Relaxed structures: amorphous As24Ge11.5Ga10S34.9Se19.6

A learned potential made each cell by melting and quenching, and set its density. DFT then relaxed only the atoms.

A cell of the glass (As20Ga8Ge9S28Se16), relaxed in r2SCAN-D3:
81
Lattice="12.9577 0 0 0 12.9577 0 0 0 12.9577" pbc="T T T"
Ga 11.114 7.439 0.546
Se 6.726 12.426 0.704
As 0.445 9.999 0.757
Se 6.558 3.071 0.86
Se 1.488 4.337 0.871
As 1.337 0.401 0.959
S 6.093 8.883 0.978
Ge 9.069 12.175 1.031
As 12.312 3.305 1.055
As 3.437 11.96 1.143
S 10.719 5.146 1.203
S 3.874 6.352 1.194
S 9.71 1.297 1.502
As 7.286 5.262 1.457
As 2.686 9.739 1.847
S 12.792 11.909 1.793
S 12.165 8.673 2.079
Ge 5.238 5.604 2.85
S 2.177 0.992 2.948
Ga 2.154 3.299 2.929
As 9.281 4.993 3.026
S 9.495 11.353 3.061
As 10.572 0.396 3.439
S 9.156 7.166 3.479
Se 4.218 3.852 4.025
As 2.251 10.539 4.12
S 5.426 7.388 4.3
Se 0.14 3.422 4.355
As 4.685 10.849 4.67
S 9.258 1.564 4.909
Se 12.497 6.974 5.11
Se 4.936 0.188 5.177
As 2.59 8.385 5.345
Ge 10.017 7.745 5.586
As 0.981 5.017 5.837
As 0.241 0.451 6.06
S 11.476 11.969 6.069
As 5.954 6.484 6.324
As 0.4 8.831 6.419
Ge 9.794 0.372 6.736
S 9.293 5.886 6.758
As 3.993 9.828 6.816
Ga 3.663 0.473 7.135
Se 6.596 2.932 7.236
S 1.775 11.975 7.183
S 2.838 2.542 7.336
S 6.01 8.663 7.26
Se 3.923 5.875 7.442
Se 7.981 12.074 7.479
As 12.433 4.263 7.628
As 12.855 1.878 8.135
Ge 4.588 3.683 8.156
S 0.978 7.788 8.352
Ga 6.887 0.944 8.598
Se 10.568 1.452 8.655
Ge 9.263 6.424 8.905
S 4.881 12.715 8.966
Se 10.161 8.748 9.095
S 0.946 4.648 9.309
As 1.88 11.27 9.513
Ga 5.963 8.137 9.583
S 7.176 6.27 9.662
Ge 12.477 8.548 9.826
S 12.697 10.766 10.052
S 10.053 4.89 10.231
S 1.783 0.257 10.544
Se 4.39 3.804 10.539
S 7.073 10.075 10.513
S 7.731 1.451 10.623
Ga 12.237 4.864 10.762
Se 4.01 7.815 10.897
Ge 4.06 0.529 11.074
Ga 6.39 2.949 11.443
Ga 9.193 9.495 11.391
Se 12.902 7.131 11.755
S 11.928 2.902 11.891
S 3.913 11.082 11.939
Se 10.273 11.481 12.075
Ge 6.03 10.515 12.499
S 9.094 7.694 12.636
As 5.477 7.013 12.684

A cell of the glass (As18Ga8Ge9S27Se15), relaxed in r2SCAN-D3:
77
Lattice="12.7383 0 0 0 12.7383 0 0 0 12.7383" pbc="T T T"
Se 10.04 9.115 0.01
Ge 12.412 9.514 0.163
S 12.735 11.682 0.181
As 1.842 2.573 0.276
As 4.954 3.781 0.399
Se 3.451 9.888 0.484
Se 6.507 5.081 1.63
S 3.027 6.346 1.902
S 6.635 1.47 2.004
S 10.15 5.068 2.032
Ga 2.573 8.494 2.182
Se 10.612 1.36 2.25
Se 0.12 8.466 2.3
As 5.506 12.226 2.295
S 0.614 4.004 2.699
S 7.167 10.728 2.757
S 10.464 10.741 2.959
Ge 11.249 3.432 3.127
Ga 4.709 5.622 3.127
S 1.666 0.343 3.194
As 10.223 6.745 3.459
Ga 1.693 2.44 3.928
As 12.458 10.523 3.891
S 3.217 9.641 4.11
Ga 10.055 12.708 4.078
Se 4.02 3.539 4.309
S 5.063 0.094 4.431
Ga 2.986 11.98 4.646
Se 5.391 7.066 5.017
As 7.16 11.052 5.047
Se 8.378 3.734 5.117
S 8.17 0.299 5.242
S 1.544 6.426 5.223
As 8.643 6.11 5.32
As 10.755 3.437 5.516
S 8.998 9.624 5.476
As 11.12 5.914 5.629
Ga 3.155 7.947 5.666
Se 12.19 8.97 5.829
Se 11.736 12.44 5.785
Ge 2.536 4.563 5.904
S 1.102 2.902 6.112
As 5.72 5.285 6.738
As 10.624 10.485 6.806
Se 2.424 12.227 6.949
S 3.723 5.025 7.732
S 3.182 8.445 7.845
Ge 3.66 10.591 8.06
As 6.108 10.79 8.197
S 6.447 6.671 8.365
As 8.368 5.468 8.797
S 8.474 0.305 8.994
S 10.664 3.196 8.992
S 7.137 3.597 9.213
S 12.726 0.275 9.381
S 1.353 3.769 9.405
S 8.871 9.569 9.394
S 12.136 8.214 9.496
As 6.327 12.709 9.785
Ge 8.833 2.315 9.89
Ge 12.477 2.366 10.041
As 6.681 9.304 10.123
S 2.898 10.844 10.233
Ga 10.147 8.009 10.592
Se 8.793 6.121 11.042
As 3.173 8.752 11.129
Se 4.322 5.135 11.228
Ge 9.34 11.28 11.176
Ga 1.238 12.39 11.162
Ge 0.745 8.027 11.256
Ge 2.024 4.486 11.436
S 2.91 1.095 11.689
As 6.784 11.216 11.729
S 0.555 6.031 12.234
Se 8.82 2.335 12.27
Se 12.235 2.383 12.386
As 6.456 1.787 12.529

A cell of the glass (As20Ga8Ge9S28Se16), relaxed in r2SCAN-D3:
81
Lattice="12.9577 0 0 0 12.9577 0 0 0 12.9577" pbc="T T T"
S 9.11 11.118 0.248
S 8.469 2.736 0.285
As 10.687 2.859 0.311
Ga 1.199 4.669 0.297
Ga 7.744 4.907 0.251
S 1.955 2.555 0.354
Ge 4.074 9.822 0.795
As 10.622 9.547 0.871
S 9.479 6.231 0.962
Se 6.163 8.715 1.105
S 5.741 5.006 1.245
As 4.5 12.208 1.412
Se 12.059 11.274 1.769
S 2.567 8.56 1.878
S 0.047 5.48 2.133
Se 11.11 2.03 2.605
As 6.46 3.526 2.726
Ge 9.078 6.997 2.972
S 4.6 2.315 3.128
Se 9.896 9.18 3.171
As 7.661 0.383 3.328
Ge 12.007 4.007 3.381
As 2.015 10.031 3.448
As 5.864 11.684 3.461
S 7.081 7.05 3.945
S 3.038 5.783 4.33
S 0.466 8.779 4.472
As 5.584 0.923 4.632
Se 10.359 5.587 4.603
As 6.467 5.065 4.723
S 11.115 12.515 4.819
Se 3.775 9.422 5.215
As 8.66 4 5.297
S 1.354 12.518 5.345
S 12.939 3.453 5.404
Ga 2.178 7.567 5.369
Ge 8.918 12.581 5.37
Ga 2.028 4.553 5.864
As 8.328 10.364 6.181
Ga 1.174 1.558 6.386
Ga 2.876 11.206 6.625
Ge 12.137 11.815 6.729
S 2.982 2.759 6.788
S 9.177 1.124 7.022
S 11.241 8.495 7.008
Se 1.33 6.406 7.435
Ge 8.184 4.985 7.477
S 4.691 12.248 7.451
S 8.013 7.197 7.699
As 10.202 10.362 7.824
As 6.333 10.685 7.91
Se 1.134 10.335 8.041
S 6.258 4.09 8.062
Se 12.576 0.863 8.193
As 7.305 1.065 8.317
Ge 10.133 7.216 8.433
Se 10.407 4.793 8.513
S 4.436 7.69 8.828
As 2.975 5.99 9.214
S 7.461 12.006 9.333
Ga 0.95 12.216 9.553
As 3.665 2.35 9.924
S 8.372 1.999 10.043
Ga 6.783 3.586 10.25
S 10.527 7.691 10.525
Se 7.205 9.066 10.538
Se 2.852 0.124 10.789
Se 0.102 4.933 11.041
S 7.546 5.588 11.045
As 1.48 6.961 11.007
As 5.161 7.85 11.012
As 1.483 2.264 11.145
Ge 10.113 5.443 11.06
Se 12.542 11.122 11.155
Se 3.542 9.614 11.436
S 4.997 2.964 11.544
S 10.87 0.862 12.197
Ge 7.161 10.271 12.587
Se 6.016 12.39 12.555
S 2.799 6.171 12.653
As 12.734 12.726 12.899

A cell of the glass (As18Ga8Ge9S27Se15), relaxed in r2SCAN-D3:
77
Lattice="12.7383 0 0 0 12.7383 0 0 0 12.7383" pbc="T T T"
S 0.403 11.003 0.214
Se 3.534 8.817 0.267
S 9.508 6.43 0.619
As 12.209 1.629 0.741
Se 0.651 7.11 0.802
As 9.808 1.073 0.92
Ge 1.434 9.316 1.12
Ga 11.073 10.672 1.171
As 5.094 1.396 1.268
As 4.909 5.591 1.459
S 2.069 3.348 1.574
Ge 4.79 10.344 1.595
Ge 11.251 6.933 1.821
S 6.676 9.21 1.862
As 9.434 3.15 2.314
As 11.918 3.411 2.506
Se 10.038 12.184 2.646
As 2.964 4.786 2.799
S 6.468 0.661 2.877
S 10.912 8.924 2.87
As 6.265 4.2 2.969
S 1.534 10.007 3.305
S 2.911 0.44 3.439
Ge 3.565 11.092 3.633
As 11.398 5.539 3.873
Ga 6.216 8.279 3.898
Se 7.455 6.134 4.012
S 12.65 2.059 4.108
S 4.021 7.83 4.288
Ga 4.856 1.244 4.391
Ga 12.651 8.705 4.427
S 4.681 3.571 4.54
Se 8.909 2.694 4.584
S 0.406 6.536 4.788
As 12.525 11.864 5.428
Se 6.931 9.909 5.51
Ge 10.943 2.011 5.579
Ge 4.837 10.944 5.755
As 4.001 6.567 6.158
S 10.573 12.618 6.25
S 12.377 9.831 6.345
S 5.255 0.281 6.406
Ga 7.656 6.085 6.46
S 9.461 7.455 6.554
S 1.401 0.052 6.872
S 11.593 3.064 7.381
S 2.312 3.802 7.539
S 5.809 7.112 7.473
As 2.44 8.03 7.484
S 3.71 10.05 7.603
Se 8.426 4.263 7.691
Ga 0.872 2.142 7.864
As 10.251 5.921 8.052
Se 9.258 10.42 8.339
As 4.212 3.431 8.722
Ge 1.914 11.309 8.745
Se 9.436 12.728 8.926
As 6.906 10.788 8.979
Ga 4.842 5.762 9.217
Se 3.537 0.334 9.417
Se 2.919 7.248 9.62
S 9.586 7.04 9.86
S 0.359 1.48 10.085
S 7.674 12.523 10.359
As 3.077 3.679 10.916
S 6.307 5.58 10.941
Se 6.614 9.365 10.858
Se 9.552 3.228 10.969
As 2.395 1.275 11.279
Ge 11.82 2.944 11.439
S 12.541 5.007 11.367
Ga 10.305 5.555 11.374
Se 10.093 10.082 11.822
Ge 5.143 4.144 12.196
As 7.947 10.895 12.219
S 6.563 2.424 12.6
Se 4.837 12.099 12.73

A cell of the glass (As20Ga8Ge10S29Se16), relaxed in r2SCAN-D3:
83
Lattice="13.0609 0 0 0 13.0609 0 0 0 13.0609" pbc="T T T"
Ga 0.855 1.816 0.068
As 3.026 8.228 0.315
As 4.362 12.81 0.483
Se 11.774 11.875 0.585
As 7.722 1.977 0.845
S 5.584 5.086 0.772
Se 1.572 10.12 0.83
As 11.397 8.14 1.005
As 11.965 4.387 1.091
S 6.125 11.635 1.243
S 1.397 6.747 1.311
As 5.269 1.841 1.356
As 9.584 4.827 1.372
As 9.585 12.487 1.471
S 7.662 8.308 1.956
S 4.364 8.599 2.01
Ga 5.817 6.814 2.116
S 1.261 0.833 2.194
As 0.407 8.618 2.312
As 6.846 0.331 2.556
S 10.354 1.253 2.582
Ga 9.68 7.772 2.907
S 3.415 3.714 3.161
Ga 12.317 0.901 3.528
S 10.004 5.603 3.465
Ge 1.86 2.318 3.892
S 7.568 2.756 4.157
S 10.455 9.43 4.184
S 5.89 6.037 4.288
Se 12.844 3.055 4.553
Se 2.255 7.072 4.645
Ge 3.841 5.315 4.714
S 3.161 10.626 4.752
Se 12.629 12.04 4.949
As 4.122 8.576 5.034
S 2.788 0.962 5.444
As 8.614 10.141 5.351
As 5.901 2.272 5.536
Se 6.224 12.895 5.647
Ge 8.538 4.289 5.692
Se 9.392 12.369 5.851
Ge 0.952 0.108 6.434
S 10.182 2.831 6.39
Ge 3.589 10.875 6.917
Se 3.614 4.747 7
Se 12.552 8.234 7.196
S 8.96 9.339 7.423
Se 4.045 8.664 7.511
S 6.859 2.778 7.573
As 5.055 12.665 7.697
S 0.271 1.658 7.802
S 1.682 11.616 7.972
Se 7.262 6.339 8.13
Ga 9.487 11.441 8.101
Ge 5.654 4.589 8.218
Ge 10.566 3.597 8.437
S 12.583 4.63 8.399
Ga 0.081 9.986 8.631
As 6.386 10.919 8.885
Ge 12.311 6.739 9.006
S 11.503 11.508 9.295
Ga 12.294 0.643 9.514
Ge 8.95 5.234 9.47
S 7.983 12.343 9.53
S 10.435 1.878 9.855
Se 10.275 7.103 10.183
Se 4.577 4.533 10.292
S 1.227 9.279 10.484
Se 4.6 11.187 10.526
As 2.874 1.631 10.62
As 1.047 7.074 10.635
As 4.987 0.38 11.233
Se 0.992 0.119 11.306
S 8.172 4.325 11.315
Se 6.436 7.939 11.483
Ga 6.254 5.529 11.726
S 8.947 10.099 12.334
As 11.214 9.927 12.36
S 2.754 2.872 12.528
S 8.749 0.451 12.654
S 11.936 2.729 12.695
Ge 12.637 6.43 12.744
As 8.392 7.948 12.77

A cell of the glass (As20Ga8Ge9S28Se16), relaxed in r2SCAN-D3:
81
Lattice="12.9577 0 0 0 12.9577 0 0 0 12.9577" pbc="T T T"
As 10.754 2.61 0.144
As 5.594 3.929 0.617
S 0.739 6.868 0.657
S 4.362 2.074 0.788
Se 0.642 1.486 1.035
S 5.281 11.627 1.069
As 12.375 12.441 1.208
S 8.437 6.487 1.295
Ge 8.757 8.73 1.272
S 5.233 7.963 1.442
As 11.073 9.397 1.673
As 12.147 5.955 2.056
Ga 5.024 0.586 2.382
Ge 5.714 9.997 2.438
As 10.547 2.341 2.63
Ge 6.683 6.558 2.696
S 2.154 4.101 2.768
S 5.44 4.725 2.791
As 10.548 12.863 2.821
As 8.089 2.779 2.853
S 7.849 9.741 3.086
S 11.616 7.889 3.196
S 7.219 0.722 3.319
Ga 1.628 1.947 3.321
Se 3.329 0.454 4.008
As 0.68 5.244 3.965
S 4.297 10.204 4.145
As 1.737 7.542 4.192
Se 9.602 5.628 4.606
S 0.435 11.088 4.595
Ge 12.051 12.863 4.781
S 0.135 1.856 5.034
S 3.743 6.793 4.995
As 7.632 6.952 5.005
As 8.535 3.546 5.196
As 4.895 8.611 5.666
As 6.453 4.802 5.783
As 7.663 0.74 5.997
Se 10.258 9.056 6.091
Ga 12.558 9.666 6.132
S 0.706 7.697 6.169
Se 7.187 11.401 6.316
Se 5.547 1.855 6.402
S 10.814 12.947 6.612
Ga 9.521 11.112 6.951
As 12.01 4.608 7.127
S 3.627 9.466 7.357
S 1.284 4.858 7.519
S 2.452 1.338 7.938
S 7.466 4.819 7.936
S 11.089 6.432 8.238
S 12.739 10.485 8.331
Ga 6.531 2.67 8.416
Se 7.064 8.335 8.385
Se 8.541 1.385 8.613
Ge 1.19 2.96 8.683
Se 11.814 2.858 8.818
S 4.097 5.778 8.842
Ge 5.17 9.619 9.012
As 5.547 12.061 9.138
Ge 6.217 6.293 9.221
Se 9.537 10.851 9.375
As 0.816 8.952 9.469
Ga 3.438 1.392 9.976
As 12.442 6.6 9.959
Ge 7.924 12.451 10.008
S 5.406 2.658 10.374
Ga 3.946 4.475 10.674
S 2.013 3.115 10.808
Se 3.938 12.244 10.905
Se 4.205 8.806 11.009
S 7.053 6.062 11.242
S 10.852 7.354 11.323
Se 0.531 10.01 11.595
Ga 6.166 8.011 12.116
Se 10.988 0.297 12.246
Se 8.461 2.486 12.17
Se 7.976 9.594 12.215
As 8.429 0.118 12.455
S 3.938 5.263 12.761
Ge 12.271 8.34 12.752
